Relaxed point defects in Cu2CdSiSe4 (Pmn21)

Each is one defect in a periodic cell, named by the atoms that it adds and removes. Nearby atoms may have rearranged, and its site needn't be the most stable one. Unless it was free, the lattice is the bulk crystal's, which may come from another functional.

One interstitial F atom (Cd6Cu12FSe24Si6, charge +1), loosely relaxed in HSE06:
49
Lattice="0 6.8092 -6.5691 8.0161 0 -6.5691 -8.0161 -6.8092 -6.5691" pbc="T T T"
Cu -2.166 -1.069 -16.484
Se -0.177 -2.294 -15.964
Se 1.757 1.128 -15.512
Se -1.892 1.089 -15.371
Se 0.575 -5.196 -13.468
Cd 0.075 -2.542 -13.335
Cu 2.013 1.083 -13.076
Si 3.965 4.676 -13.067
Si -3.892 -2.31 -13.041
Cu -1.871 0.99 -12.978
Cu -5.431 0.909 -12.478
Se 3.96 2.465 -12.522
Se 5.807 5.8 -12.307
Se -2.032 -1.291 -12.212
Se 2.099 -1.215 -12.224
Se -5.725 -1.368 -12.084
Se 0.067 2.04 -12.015
F -0.263 -4.461 -11.092
Cd -3.891 -4.344 -9.857
Cd 3.749 2.567 -9.907
Cu -2.028 -1.251 -9.787
Cu 1.908 -1.122 -9.812
Si -0.065 2.213 -9.755
Cu -6.088 -1.19 -9.688
Cd -4.036 2.463 -9.659
Cu 1.895 5.697 -9.729
Si -0.099 -4.514 -9.476
Se 5.936 1.191 -9.302
Se -0.101 4.438 -9.184
Se -0.032 -2.322 -8.957
Se -1.884 1.07 -8.986
Se 1.754 1.145 -8.916
Se 3.92 -1.905 -8.757
Se -4.074 -2.012 -8.723
Se 3.938 4.898 -8.714
Cu 6.164 1.09 -6.945
Cu -2.06 1.251 -6.603
Cd -0.024 4.523 -6.557
Cu 2.137 1.207 -6.513
Si -4.024 -2.22 -6.449
Cd -0.047 -2.305 -6.32
Se 4.218 2.277 -5.935
Se -3.73 -4.363 -5.723
Se -2.271 -1.006 -5.685
Se 0.025 2.039 -5.679
Se 2.187 -1.04 -5.567
Si -0.278 2.34 -3.476
Cu -2.075 -1.184 -3.293
Se 1.51 1.244 -2.485

One interstitial F atom (Cd6Cu12FSe24Si6, charge -1), loosely relaxed in HSE06:
49
Lattice="0 6.8092 -6.5691 8.0161 0 -6.5691 -8.0161 -6.8092 -6.5691" pbc="T T T"
Cu -1.964 -1.051 -16.436
Se -0.037 -2.414 -15.789
Se -1.568 1.188 -15.644
Se 1.867 0.978 -15.467
Cu -1.976 1.168 -13.286
Cd 0.036 -2.459 -13.128
Si -4.018 -2.187 -13.094
Cu 2.013 1.128 -13.074
Si 3.981 4.588 -13.112
Se 3.989 2.397 -12.469
Se -5.835 -1.08 -12.27
Se -2.172 -1.101 -12.306
Se 5.793 5.697 -12.286
Se -0.1 -4.908 -12.199
Se 2.175 -1.127 -12.222
Se -0.001 1.987 -12.063
F 1.809 -3.644 -10.661
Si 0.425 -4.405 -10
Cu -6.033 -1.242 -9.854
Cu -2.077 -1.144 -9.894
Cd -3.786 -4.487 -9.8
Si 0.026 2.221 -9.8
Cd -4.007 2.274 -9.835
Cd 4.08 2.446 -9.83
Cu 2.007 5.636 -9.836
Cu 1.912 -1.086 -9.748
Se -0.008 4.427 -9.2
Se -6.139 -5.671 -9.053
Se -0.106 -2.312 -9.133
Se -1.777 1.104 -8.955
Se 6.205 1.076 -9.001
Se 1.876 1.196 -8.962
Se -4.042 -2.055 -8.787
Se 3.955 -2.055 -8.804
Se 4.038 4.854 -8.796
Cu -6.03 -5.585 -6.636
Cu -2.042 1.171 -6.558
Cu 5.865 1.16 -6.606
Cd -0.057 -2.415 -6.53
Si -4.038 -2.241 -6.511
Cu 1.985 1.156 -6.547
Cd -0.004 4.45 -6.542
Se -3.96 -4.459 -5.963
Se 3.949 2.425 -5.899
Se -2.226 -1.11 -5.688
Se 2.16 -1.138 -5.689
Se -0.018 2.017 -5.524
Cu -2.042 -1.214 -3.275
Si 0.017 2.2 -3.249
